Relaxed surfaces of Dy3Pt7Ge4 (C2/m)

Miller indices refer to the conventional cell with roughly a = 15.7 Å, b = 4.1 Å, c = 9.6 Å, beta = 124.8°. A slab's termination, or an adsorbate's site, needn't be the most stable one. Unless it was free, the lattice is the bulk crystal's, which may come from another functional.

A (100) slab with CO added as an adsorbate (1 C, 12 Dy, 16 Ge, 1 O and 28 Pt atoms), relaxed in r2SCAN with the first 28 atoms held:
58
Lattice="8.12 0 0 0 9.5165 0 0 0 26.7099" pbc="T T F"
Ge 0 3.528 6.329
Ge 4.06 3.528 6.329
Dy 0 0.341 6.821
Dy 4.06 0.341 6.821
Pt 2.03 2.403 7
Pt 6.09 2.403 7
Pt 0 5.831 6.97
Pt 4.06 5.831 6.97
Ge 2.03 7.615 7.313
Ge 6.09 7.615 7.313
Dy 2.03 4.969 8.78
Dy 6.09 4.969 8.78
Pt 0 2.349 8.879
Pt 4.06 2.349 8.879
Pt 2.03 0.219 8.953
Pt 6.09 0.219 8.953
Pt 0 7.732 9.003
Pt 4.06 7.732 9.003
Ge 2.03 2.417 10.377
Ge 6.09 2.417 10.377
Ge 0 6.123 10.981
Ge 4.06 6.123 10.981
Pt 2.03 7.589 11.037
Pt 6.09 7.589 11.037
Dy 0 0.326 11.14
Dy 4.06 0.326 11.14
Pt 0 3.716 11.395
Pt 4.06 3.716 11.395
Pt 2.03 1.914 12.806
Pt 6.09 1.888 12.82
Dy 2.03 5.317 13.1
Dy 6.09 5.297 13.078
Pt 0.014 7.546 13.188
Pt 4.046 7.545 13.188
Ge 2.03 9.033 13.208
Ge 6.09 8.995 13.217
Ge 0.003 3.217 13.833
Ge 4.058 3.217 13.833
Pt 6.09 7.381 15.187
Pt 2.03 3.202 15.324
Pt 6.09 3.218 15.318
Pt 0.024 5.4 15.295
Pt 4.036 5.4 15.296
Pt 2.03 7.645 15.276
Dy 4.1 0.618 15.396
Dy 8.079 0.618 15.396
Ge 4.093 7.482 16.922
Ge 8.089 7.482 16.922
Pt 0.005 3.144 17.185
Pt 4.056 3.146 17.185
Pt 6.09 9.255 17.254
Dy 2.03 5.228 17.398
Dy 6.091 5.221 17.385
Ge 2.031 1.933 17.68
Pt 2.031 8.886 17.735
Ge 6.09 2.045 17.902
C 2.033 8.961 19.604
O 2.033 9.023 20.75

A (100) slab with CO added as an adsorbate (1 C, 12 Dy, 16 Ge, 1 O and 28 Pt atoms), relaxed in r2SCAN with the first 28 atoms held:
58
Lattice="8.12 0 0 0 9.5165 0 0 0 26.7099" pbc="T T F"
Ge 0 3.528 6.329
Ge 4.06 3.528 6.329
Dy 0 0.341 6.821
Dy 4.06 0.341 6.821
Pt 2.03 2.403 7
Pt 6.09 2.403 7
Pt 0 5.831 6.97
Pt 4.06 5.831 6.97
Ge 2.03 7.615 7.313
Ge 6.09 7.615 7.313
Dy 2.03 4.969 8.78
Dy 6.09 4.969 8.78
Pt 0 2.349 8.879
Pt 4.06 2.349 8.879
Pt 2.03 0.219 8.953
Pt 6.09 0.219 8.953
Pt 0 7.732 9.003
Pt 4.06 7.732 9.003
Ge 2.03 2.417 10.377
Ge 6.09 2.417 10.377
Ge 0 6.123 10.981
Ge 4.06 6.123 10.981
Pt 2.03 7.589 11.037
Pt 6.09 7.589 11.037
Dy 0 0.326 11.14
Dy 4.06 0.326 11.14
Pt 0 3.716 11.395
Pt 4.06 3.716 11.395
Pt 2.031 1.904 12.814
Pt 6.09 1.894 12.814
Dy 2.03 5.305 13.089
Dy 6.091 5.288 13.078
Pt 0.005 7.549 13.172
Pt 4.055 7.548 13.171
Ge 2.03 9.017 13.217
Ge 6.09 9.011 13.226
Ge 0.002 3.2 13.836
Ge 4.059 3.2 13.836
Pt 6.09 7.382 15.165
Pt 2.03 7.515 15.226
Pt 2.031 3.218 15.335
Pt 6.09 3.243 15.323
Pt 0.029 5.38 15.285
Pt 4.032 5.38 15.284
Dy 0.021 0.638 15.431
Dy 4.04 0.637 15.431
Ge 4.113 7.475 16.848
Ge 8.067 7.475 16.848
Pt 0.032 3.162 17.197
Pt 4.029 3.16 17.197
Pt 6.092 9.303 17.211
Dy 6.09 5.234 17.39
Dy 2.032 5.259 17.498
Ge 2.03 1.876 17.726
Pt 2.031 8.908 17.693
Ge 6.091 2.089 17.889
C 2.03 7.721 19.16
O 2.03 6.688 19.725

A (100) slab with CO added as an adsorbate (1 C, 12 Dy, 16 Ge, 1 O and 28 Pt atoms), relaxed in r2SCAN with the first 28 atoms held:
58
Lattice="8.12 0 0 0 9.5165 0 0 0 26.7099" pbc="T T F"
Ge 0 3.528 6.329
Ge 4.06 3.528 6.329
Dy 0 0.341 6.821
Dy 4.06 0.341 6.821
Pt 2.03 2.403 7
Pt 6.09 2.403 7
Pt 0 5.831 6.97
Pt 4.06 5.831 6.97
Ge 2.03 7.615 7.313
Ge 6.09 7.615 7.313
Dy 2.03 4.969 8.78
Dy 6.09 4.969 8.78
Pt 0 2.349 8.879
Pt 4.06 2.349 8.879
Pt 2.03 0.219 8.953
Pt 6.09 0.219 8.953
Pt 0 7.732 9.003
Pt 4.06 7.732 9.003
Ge 2.03 2.417 10.377
Ge 6.09 2.417 10.377
Ge 0 6.123 10.981
Ge 4.06 6.123 10.981
Pt 2.03 7.589 11.037
Pt 6.09 7.589 11.037
Dy 0 0.326 11.14
Dy 4.06 0.326 11.14
Pt 0 3.716 11.395
Pt 4.06 3.716 11.395
Pt 2.038 1.907 12.835
Pt 6.09 1.898 12.801
Dy 2.03 5.284 13.085
Dy 6.095 5.284 13.07
Pt 0.012 7.548 13.167
Pt 4.065 7.545 13.161
Ge 2.025 9.014 13.219
Ge 6.092 9.011 13.223
Ge 0.002 3.2 13.834
Ge 4.064 3.195 13.845
Pt 2.08 7.43 15.191
Pt 6.105 7.384 15.174
Pt 6.112 3.226 15.328
Pt 2.005 3.301 15.348
Pt 0.02 5.41 15.27
Pt 4.072 5.385 15.259
Dy 4.006 0.617 15.43
Dy 8.071 0.666 15.437
Ge 0.001 7.522 16.869
Ge 4.088 7.509 16.887
Pt 4.009 3.204 17.148
Pt 6.059 9.235 17.239
Pt 0.004 3.22 17.265
Dy 6.103 5.255 17.348
Pt 1.959 9.253 17.263
Dy 2.07 5.38 17.485
Ge 6.041 2.034 17.77
Ge 2.415 1.813 18.312
C 1.195 3.325 18.825
O 1.43 4.352 19.487

A (112) slab (15 Dy, 20 Ge and 35 Pt atoms), relaxed in r2SCAN:
70
Lattice="8.0746 0 0 3.234 12.0873 0 0 0 26.7034" pbc="T T F"
Ge 4.44 8.543 7.525
Ge 8.555 7.246 7.746
Pt 9.093 4.865 8.015
Pt 6.722 8.919 8.299
Dy 9.904 9.911 8.291
Pt 7.09 0.737 8.352
Dy 2.117 1.69 8.371
Pt 4.731 10.825 8.375
Pt 7.704 11.961 8.409
Dy 5.937 6.005 8.476
Pt 5.007 2.575 8.553
Ge 7.441 3.199 8.55
Ge 3.392 4.472 8.691
Pt 2.81 7.09 8.657
Ge 7.596 10.334 10.229
Ge 3.382 11.66 10.204
Pt 8.327 7.819 10.301
Pt 2.514 0.084 10.796
Pt 8.531 1.992 10.821
Pt 3.309 2.94 10.808
Pt 6.398 3.919 10.794
Dy 9.231 4.909 10.792
Dy 5.021 9.021 10.825
Dy 5.58 0.968 10.855
Pt 4.186 5.768 10.887
Ge 2.482 7.586 11.302
Pt 9.866 10.181 11.303
Ge 6.639 6.356 11.362
Pt 7.276 10.809 12.748
Ge 3.317 1.32 12.833
Ge 7.209 2.56 12.857
Pt 1.583 3.148 13.247
Dy 4.557 4.002 13.312
Pt 5.318 6.949 13.349
Pt 7.498 4.993 13.354
Pt 2.371 5.971 13.352
Dy 8.258 7.94 13.391
Dy 3.988 12.015 13.352
Pt 3.158 8.794 13.457
Ge 5.606 9.382 13.846
Ge 9.499 10.622 13.87
Pt 5.539 1.133 13.955
Ge 6.177 5.586 15.341
Pt 2.949 1.761 15.4
Ge 2.259 4.356 15.401
Pt 8.63 6.174 15.816
Dy 7.236 10.974 15.848
Dy 7.795 2.922 15.878
Dy 3.585 7.033 15.912
Pt 6.418 8.023 15.91
Pt 9.507 9.002 15.895
Pt 4.285 9.951 15.883
Pt 10.302 11.858 15.907
Pt 4.488 4.123 16.403
Ge 1.359 0.282 16.5
Ge 5.22 1.608 16.475
Pt 1.931 4.852 18.046
Ge 9.424 7.47 18.012
Dy 6.879 5.937 18.227
Ge 5.375 8.743 18.153
Pt 7.808 9.367 18.15
Pt 8.085 1.117 18.329
Dy 10.699 10.252 18.333
Pt 8.346 12.069 18.295
Dy 2.911 2.031 18.412
Pt 6.093 3.024 18.404
Pt 5.726 11.205 18.352
Pt 3.722 7.077 18.688
Ge 4.261 4.696 18.958
Ge 8.376 3.4 19.178

A (51-2) slab (15 Dy, 20 Ge and 35 Pt atoms), relaxed in r2SCAN:
70
Lattice="8.3981 0 0 -3.7439 11.9392 0 0 0 27.1746" pbc="T T F"
Ge 1.896 10.338 7.959
Pt 1.56 2.766 8.284
Ge 4.29 6.931 8.322
Pt 5.504 0.736 8.605
Ge 0.453 4.965 8.566
Dy 0.308 7.85 8.588
Dy 0.097 0.232 8.788
Pt 7.293 3.01 8.818
Dy 4.403 3.845 8.767
Pt 6.502 5.873 8.76
Pt -0.454 10.641 8.787
Pt -2.469 8.714 8.891
Ge 3.103 1.134 9.008
Pt 3.092 8.876 9.576
Pt 2.568 5.915 9.864
Ge 6.515 1.661 10.673
Ge 5.121 10.031 10.829
Dy 1.28 11.009 11.038
Pt 2.049 0.123 11.078
Dy 1.013 3.108 11.066
Pt -0.036 5.969 11.087
Pt -0.832 8.981 11.125
Pt 6.163 4.108 11.164
Dy 5.372 6.99 11.177
Pt 4.069 2.009 11.268
Ge 1.529 7.981 11.297
Ge 3.685 4.498 11.594
Pt 7.809 0.139 12.092
Pt 3.556 9.115 12.598
Ge -0.797 4.72 13.115
Ge 1.497 1.138 13.368
Pt -1.147 7.143 13.54
Pt 0.863 9.138 13.493
Pt 3.837 0.175 13.587
Dy 6.011 2.192 13.595
Pt 5.077 5.146 13.634
Dy 1.965 6.144 13.587
Dy -2.081 10.097 13.579
Pt 3.066 3.151 13.682
Ge 2.433 11.151 13.807
Ge 4.726 7.569 14.06
Pt 0.373 3.174 14.577
Pt 8.263 0.211 15.083
Ge 0.245 7.791 15.581
Ge 2.401 4.307 15.877
Pt -0.14 10.28 15.907
Pt 4.761 3.308 16.049
Dy -1.442 5.299 15.998
Pt -2.233 8.181 16.011
Pt 5.625 0.227 16.096
Dy 2.65 1.28 16.136
Pt 3.966 6.32 16.088
Dy 2.916 9.181 16.108
Ge 7.207 2.258 16.346
Ge -2.586 10.628 16.502
Pt 1.362 6.374 17.311
Pt 0.838 3.413 17.599
Ge 0.827 11.155 18.166
Pt 6.399 3.575 18.284
Dy 7.576 0.118 18.387
Pt 4.384 1.648 18.387
Pt 5.826 6.416 18.415
Dy -0.473 8.444 18.407
Pt 5.035 9.279 18.357
Dy 3.621 4.439 18.587
Ge 3.476 7.324 18.608
Pt -1.574 11.553 18.569
Ge -0.36 5.358 18.853
Pt 2.37 9.523 18.891
Ge 2.034 1.95 19.216

A (111) slab (24 Dy, 32 Ge and 56 Pt atoms), relaxed in r2SCAN:
112
Lattice="10.175 0 0 -4.1139 14.9687 0 0 0 28.3444" pbc="T T F"
Pt 7.861 3.683 7.954
Pt 0.557 8.262 8.036
Pt 7.651 0.975 8.09
Dy 3.1 12.718 8.34
Dy 0.05 5.278 8.36
Ge 2.631 7.326 8.739
Pt 2.943 9.748 8.731
Pt -0.141 2.25 8.769
Pt 3.44 5.088 8.793
Pt 6.518 12.612 8.772
Ge 5.509 14.777 8.818
Ge 5.854 4.591 8.935
Ge 5.501 0.591 9.104
Ge -1.611 8.051 9.078
Ge -1.28 12.175 9.153
Ge 5.13 10.624 9.348
Ge 2.034 3.142 9.423
Dy 2.458 0.179 9.545
Dy 5.557 7.604 9.573
Pt 4.576 2.686 10.042
Pt -2.507 10.156 10.018
Pt 0.805 13.305 9.971
Pt 7.921 5.852 10.058
Dy 0.51 10.012 10.31
Dy 7.56 2.566 10.467
Pt 3.267 14.49 10.645
Pt 0.184 7.007 10.731
Pt 3.134 11.477 10.89
Pt 0.069 3.994 10.965
Pt 9.969 0.73 11.207
Pt 2.823 8.177 11.19
Dy 5.697 12.777 11.434
Dy 2.618 5.297 11.472
Pt 5.734 5.044 11.636
Pt 2.324 2.171 11.844
Pt 5.37 9.637 11.78
Pt -1.32 12.604 11.763
Ge 1.171 12.233 12.293
Ge 8.252 4.769 12.381
Ge 4.789 7.204 12.376
Ge -2.351 14.727 12.386
Dy 4.904 0.243 12.5
Dy 7.941 7.745 12.499
Ge -2.663 10.69 12.639
Ge 4.456 3.191 12.692
Ge 7.938 0.707 12.793
Ge 0.822 8.225 12.795
Pt 3.311 13.251 13.249
Pt 0.259 5.805 13.336
Pt -0.126 10.383 13.395
Pt 6.995 2.861 13.462
Dy -0.089 2.705 13.606
Dy 2.95 10.185 13.607
Pt 2.734 7.068 13.937
Pt 5.764 14.557 13.894
Pt 5.547 11.511 14.146
Pt 2.502 4.045 14.198
Pt 5.315 8.488 14.408
Pt 2.285 0.999 14.451
Dy 5.099 5.37 14.738
Dy -2.037 12.851 14.739
Pt 8.175 5.173 14.949
Pt 1.054 12.694 14.882
Pt -2.385 9.751 15.008
Pt 4.738 2.305 15.096
Ge 7.227 7.33 15.549
Ge 0.111 14.849 15.552
Ge 0.537 4.865 15.705
Ge 3.593 12.365 15.653
Dy 7.259 0.343 15.845
Dy 0.108 7.81 15.845
Ge 0.225 0.829 15.959
Ge 3.26 8.351 15.968
Ge -0.203 10.787 15.964
Ge 6.878 3.323 16.052
Pt 5.725 13.385 16.5
Pt -0.806 2.952 16.581
Pt 2.679 5.919 16.565
Pt 2.315 10.511 16.708
Dy 2.352 2.778 16.911
Dy 5.431 10.259 16.872
Pt -1.92 14.825 17.137
Pt 5.226 7.379 17.154
Pt -2.195 11.562 17.379
Pt 4.915 4.079 17.454
Pt -2.31 8.549 17.614
Pt 4.782 1.066 17.7
Dy 0.489 12.989 17.877
Dy 7.539 5.544 18.034
Pt 0.381 5.4 18.327
Pt 0.128 9.704 18.286
Pt 3.473 12.869 18.302
Pt 7.244 2.25 18.374
Dy 9.705 0.407 18.8
Dy 2.492 7.952 18.771
Ge 6.015 12.413 18.921
Ge 2.919 4.931 18.996
Ge -0.846 3.381 19.192
Ge 2.548 14.964 19.24
Ge -0.515 7.505 19.266
Ge 2.195 10.964 19.409
Ge 2.54 0.778 19.527
Pt 1.53 2.943 19.572
Pt 5.106 5.808 19.614
Ge 5.418 8.23 19.605
Pt 4.609 10.468 19.551
Pt -1.985 13.305 19.575
Dy 4.949 2.837 20.004
Dy -2.175 10.278 19.985
Pt 7.492 7.293 20.308
Pt 0.398 14.581 20.255
Pt 0.188 11.873 20.39

A (310) slab (12 Dy, 16 Ge and 28 Pt atoms), relaxed in r2SCAN:
56
Lattice="9.5161 0 0 -4.4781 8.8401 0 0 0 27.1037" pbc="T T F"
Pt 2.504 7.512 7.565
Pt 6.91 1.483 7.965
Ge 6.8 3.948 8.109
Ge 1.426 5.688 8.708
Dy 4.592 5.765 9.03
Ge 3.969 8.77 8.965
Pt 4.788 2.817 9.211
Pt -0.929 5.697 9.186
Dy 0.333 8.567 9.222
Dy -0.128 2.904 9.347
Pt -3.238 8.663 9.59
Ge 2.662 1.82 9.914
Pt 2.54 4.318 10.487
Pt 7.057 1.155 10.739
Pt 6.919 4.044 10.727
Pt 2.548 7.067 10.769
Ge -2.634 6.614 10.884
Pt 3.131 0.042 11.732
Dy 0.019 5.633 11.956
Pt 4.771 5.555 12.049
Dy 4.669 2.585 12.067
Ge 1.036 8.526 12.145
Dy 4.792 8.509 12.052
Ge -1.048 2.638 12.162
Pt 1.389 2.416 12.308
Ge 2.633 4.582 13.094
Pt -2.473 6.906 13.439
Pt 6.962 4.084 13.517
Pt 7.032 1.075 13.587
Pt 2.473 7.094 13.665
Ge 1.845 0.577 14.01
Pt 3.089 2.743 14.795
Ge 5.526 2.522 14.941
Dy -0.191 2.574 15.037
Ge -1.036 5.473 14.959
Dy 4.724 5.49 15.051
Dy -0.019 8.366 15.148
Pt 4.745 8.444 15.055
Pt 1.347 5.117 15.372
Ge 2.634 7.385 16.219
Pt -2.548 6.933 16.335
Pt 7.075 1.115 16.377
Pt 6.937 4.004 16.365
Pt 1.938 0.841 16.617
Ge 1.816 3.339 17.19
Pt 3.238 5.336 17.514
Dy 4.606 2.255 17.756
Pt -0.31 2.342 17.892
Dy -0.333 5.433 17.882
Pt 0.929 8.302 17.917
Ge 5.548 5.23 18.139
Dy 4.924 8.235 18.074
Ge -1.426 8.311 18.395
Ge 7.194 1.211 18.994
Pt 7.084 3.676 19.139
Pt -2.504 6.488 19.539

A (001) slab (6 Dy, 8 Ge and 14 Pt atoms), relaxed in r2SCAN with the first 13 atoms held:
28
Lattice="4.0621 0 0 -2.0311 7.815 0 0 0 30.645" pbc="T T F"
Pt 0 5.763 12.176
Dy 2.031 0.969 12.861
Pt 2.031 4.145 13.364
Ge 2.031 6.634 13.371
Ge 0 2.774 14.104
Pt 0 0.47 15.176
Dy 0 5.453 15.469
Pt 2.031 2.621 15.762
Ge 2.031 0.317 16.834
Ge 2.031 4.271 17.567
Pt 2.031 6.761 17.574
Dy 0 2.122 18.077
Pt 0 5.143 18.762
Dy 2.032 7.362 7.937
Pt 0 5.117 8.147
Ge 0 2.571 8.736
Pt 2.031 1.445 9.739
Ge 0.001 6.731 9.899
Dy 2.031 4.411 10.257
Pt 2.031 7.585 11.006
Pt 0 2.672 11.499
Pt 2.031 0.354 19.353
Pt 2.032 3.455 19.984
Dy 2.031 6.419 20.678
Pt 0 1.608 20.961
Ge 0 4.05 21.357
Ge 2.031 0.695 21.997
Pt 0.001 6.13 22.569

A (001) slab (12 Dy, 16 Ge and 28 Pt atoms), relaxed in r2SCAN:
56
Lattice="8.0746 0 0 2.0436 7.863 0 0 0 30.9379" pbc="T T F"
Dy 7.65 0.115 7.996
Pt 5.632 2.436 8.298
Pt 6.861 6.894 8.289
Ge 4.422 7.277 8.768
Ge 3.335 3.284 8.934
Ge 7.511 2.353 9.774
Pt 2.905 5.562 9.815
Ge 8.535 6.048 9.754
Pt 1.818 1.584 9.876
Dy 5.778 4.807 10.191
Dy 4.731 0.845 10.357
Pt 7.653 0.096 10.968
Pt 8.815 3.996 11.046
Pt 4.587 7.161 11.508
Pt 3.602 3.294 11.554
Pt 6.518 2.509 12.16
Pt 7.581 6.412 12.18
Dy 1.423 1.714 12.862
Dy 2.435 5.668 12.869
Pt 5.433 4.881 13.227
Ge 6.907 0.312 13.387
Pt 4.513 0.936 13.429
Ge 7.873 4.234 13.387
Ge 3.674 3.245 14.136
Ge 4.742 7.162 14.076
Pt 2.532 7.729 15.139
Pt 1.412 3.827 15.164
Dy 6.299 2.575 15.467
Dy 7.321 6.477 15.471
Pt 3.013 1.323 15.799
Pt 4.134 5.224 15.773
Ge 1.872 5.807 16.802
Ge 0.803 1.889 16.862
Pt 7.064 0.253 17.509
Ge 4.67 0.876 17.551
Ge 5.748 4.818 17.551
Pt 8.187 4.17 17.711
Dy 3.111 3.383 18.069
Dy 4.123 7.338 18.076
Pt 6.04 2.639 18.758
Pt 7.102 6.543 18.778
Pt 0.959 1.89 19.43
Pt 1.944 5.757 19.384
Pt 4.805 5.055 19.892
Pt 3.924 1.092 19.97
Dy 6.846 0.344 20.581
Dy 7.842 4.245 20.747
Pt 2.641 3.489 21.123
Pt 3.727 7.467 21.062
Ge 5.086 3.004 21.184
Ge 6.11 6.699 21.164
Ge 2.211 5.768 22.004
Ge 1.124 1.774 22.17
Pt 6.759 2.157 22.649
Pt 7.989 6.615 22.64
Dy 3.927 1.073 22.942

A (31-3) slab (15 Dy, 20 Ge and 35 Pt atoms), relaxed in r2SCAN with the first 25 atoms held:
70
Lattice="9.9097 0 0 1.8837 9.9991 0 0 0 27.2789" pbc="T T F"
Ge 6.481 2.896 11.367
Pt 4.545 1.297 11.45
Pt 9.078 8.13 11.559
Pt 11.446 9.987 12.113
Pt 2.02 1.844 12.667
Pt 6.553 8.677 12.776
Ge 4.617 7.078 12.86
Ge 8.911 6.023 13.003
Dy 6.927 0.668 13.327
Pt 7.783 3.669 13.288
Dy 4.3 3.985 13.362
Pt 0.818 4.3 13.437
Dy 1.673 7.301 13.397
Ge 9.599 1.946 13.722
Ge 3.983 0.891 13.865
Pt 3.931 9.291 13.949
Pt 6.581 6.125 14.058
Pt 8.948 7.982 14.612
Pt 11.315 9.838 15.166
Pt 4.056 6.673 15.275
Ge 2.12 5.073 15.358
Ge 6.413 4.019 15.502
Pt 5.285 1.664 15.787
Dy 6.313 8.663 15.826
Dy 1.803 1.98 15.861
Ge 7.806 1.128 7.818
Ge 1.982 0.023 7.932
Pt 9.847 2.615 8.087
Pt 7.051 6.03 8.149
Dy 4.839 1.299 8.45
Ge 4.682 5.811 8.447
Dy 2.036 4.781 8.472
Ge 9.129 4.927 8.461
Pt 5.794 8.434 8.523
Pt 3.064 7.64 8.551
Dy 9.181 8.003 8.576
Pt 7.163 3.29 8.969
Pt 9.666 0.009 9.117
Pt 2.264 2.03 9.447
Pt 4.516 3.801 10.062
Pt 7.187 0.683 10.297
Ge 7.107 9.122 10.395
Ge 1.521 7.908 10.516
Pt 10.213 5.606 10.717
Dy 9.439 2.683 10.807
Dy 6.751 5.953 10.871
Dy 4.148 9.319 10.926
Pt 3.379 6.191 11.005
Ge 2.198 3.925 11.24
Dy 9.095 5.245 15.915
Pt 8.246 2.343 16.033
Ge 8.998 9.984 16.194
Ge 3.365 8.822 16.367
Pt 4.1 4.094 16.451
Pt 1.449 7.259 16.463
Pt 6.436 6 17.181
Pt 8.88 7.893 17.603
Pt 1.466 4.64 17.758
Ge 3.919 1.883 18.089
Pt 5.688 0.262 18.238
Pt 4.714 9.506 18.219
Dy 11.179 9.945 18.185
Ge 9.289 3.003 18.279
Dy 3.852 6.504 18.311
Dy 6.382 3.419 18.46
Pt 1.513 1.939 18.568
Pt 8.678 5.324 18.649
Ge 6.653 7.958 18.832
Ge 10.739 6.795 18.925
Pt 3.769 3.915 19.415

A (110) slab (9 Dy, 12 Ge and 21 Pt atoms), relaxed in r2SCAN:
42
Lattice="8.0746 0 0 -2.7971 7.9186 0 0 0 26.8753" pbc="T T F"
Pt 3.492 6.411 8.023
Ge -2.156 6.278 8.154
Dy 3.839 3.271 8.479
Ge 1.337 7.351 8.796
Pt 1.844 0.425 9.002
Pt -1.295 4.023 8.969
Ge 0.815 2.698 9.149
Pt 1.729 4.88 9.542
Dy 6.943 0.564 9.759
Pt 4.533 5.377 10.33
Pt 4.031 1.269 10.593
Ge 5.5 3.135 10.877
Dy -0.564 6.131 10.851
Pt -0.239 3.085 11.624
Pt 2.405 6.758 11.575
Dy 2.698 3.668 12.038
Pt 1.275 0.837 12.109
Ge 4.909 6.955 12.236
Pt 5.781 4.645 12.848
Ge 3.441 0.006 12.91
Dy 6.031 1.362 13.438
Pt 0.595 5.321 13.438
Ge 0.546 2.718 13.965
Pt 3.484 5.998 14.027
Ge 4.356 3.687 14.64
Pt 2.712 1.886 14.767
Dy -1.507 6.974 14.837
Pt -1.214 3.884 15.3
Pt 1.43 7.557 15.251
Dy 1.755 4.512 16.024
Ge 3.765 7.508 15.998
Pt -0.044 1.455 16.283
Pt 4.732 5.265 16.545
Dy 5.119 2.16 17.116
Pt -0.539 5.762 17.333
Ge 3.172 0.026 17.726
Pt 2.143 2.299 17.873
Pt 2.485 6.619 17.906
Ge -0.147 3.291 18.08
Dy 5.426 7.372 18.396
Ge 3.347 4.364 18.721
Pt 5.773 4.232 18.852

A (111) slab (12 Dy, 16 Ge and 28 Pt atoms), relaxed in r2SCAN with the first 21 atoms held:
56
Lattice="8.0746 0 0 -3.8189 9.4311 0 0 0 28.0537" pbc="T T F"
Pt 1.208 3.474 11.675
Pt 5.276 1.391 11.832
Ge -0.389 1.748 12.347
Ge 0.549 5.929 12.336
Dy 6.031 4.421 12.547
Ge 4.377 7.095 12.747
Ge 3.438 2.913 12.757
Pt -1.288 7.452 13.261
Pt 2.779 5.368 13.418
Dy 1.785 8.318 13.638
Pt -3.365 9.312 13.882
Pt 3.392 0.811 14.172
Pt 6.331 1.742 14.463
Dy 1.18 2.736 14.706
Pt 0.187 5.685 14.926
Pt 4.254 3.601 15.084
Ge -1.411 3.959 15.598
Ge -0.472 8.14 15.587
Dy 5.009 6.632 15.798
Ge 2.416 5.124 16.008
Ge 3.355 9.305 15.998
Pt 1.723 5.901 7.927
Pt 4.313 6.728 8.096
Dy -0.602 7.5 8.339
Pt 2.232 8.472 8.749
Pt 2.049 1.286 8.784
Ge -3.424 8.995 8.824
Ge 1.6 3.705 8.94
Ge 5.43 4.862 9.134
Ge 4.408 0.73 9.418
Dy 7.032 2.24 9.534
Pt -0.345 5.143 10.02
Pt 3.83 3.228 10.077
Dy 2.832 6.056 10.439
Pt -2.345 7.03 10.634
Pt 0.534 8.047 10.954
Pt 3.637 8.979 11.194
Dy 2.181 0.476 11.46
Pt 1.581 0.24 16.523
Pt 1.746 7.562 16.6
Dy 4.606 1.162 16.89
Pt -0.696 2.069 17.16
Pt 2.413 3.03 17.423
Pt 5.28 4.094 17.66
Dy 0.116 4.929 18.031
Pt 3.263 5.881 18.337
Pt -0.898 7.776 18.323
Dy 4.072 8.775 18.803
Ge 2.401 0.878 18.958
Ge 1.424 7.395 19.194
Ge 5.56 6.153 19.284
Pt 4.748 0.337 19.558
Ge 6.474 1.977 19.564
Pt 0.776 2.569 19.627
Dy 3.629 3.511 19.968
Pt -1.477 4.233 20.323

A (10-1) slab (9 Dy, 12 Ge and 21 Pt atoms), relaxed in r2SCAN with the first 14 atoms held:
42
Lattice="4.0621 0 0 0 12.8218 0 0 0 28.6981" pbc="T T F"
Dy 2.031 10.434 12.424
Dy 2.031 1.972 12.512
Dy 2.031 6.203 12.468
Pt 0 12.614 12.468
Ge 0 3.989 13.415
Pt 0 8.629 13.958
Ge 0 11.11 14.508
Pt 0 1.834 14.796
Pt 2.031 12.648 14.755
Pt 2.031 3.954 14.893
Pt 0 5.961 14.934
Ge 2.031 7.499 15.181
Pt 2.031 9.98 15.731
Ge 2.031 1.798 16.275
Dy 0 4.133 7.682
Dy 0 0.128 7.942
Dy 0 8.245 7.869
Pt 2.031 6.253 7.985
Ge 2.031 10.585 8.432
Pt 2.031 2.153 8.587
Ge 2.031 4.597 9.846
Pt 2.031 8.498 9.995
Pt 0 10.577 10.006
Pt 0 6.387 10.137
Pt 2.031 12.571 10.223
Ge 0 1.322 10.458
Pt 0 3.764 11
Ge 0 8.429 11.503
Dy 0 3.831 17.23
Dy 0 8.147 17.232
Dy 0 12.473 17.224
Pt 2.031 5.943 17.253
Ge 2.031 10.202 18.16
Pt 2.031 1.961 18.656
Pt 0 6.141 19.341
Pt 2.031 8.092 19.518
Pt 0 10.171 19.522
Ge 2.031 4.64 19.563
Pt 2.031 12.194 19.552
Pt 0 3.318 20.046
Ge 0 0.846 20.066
Ge 0 8.081 20.946
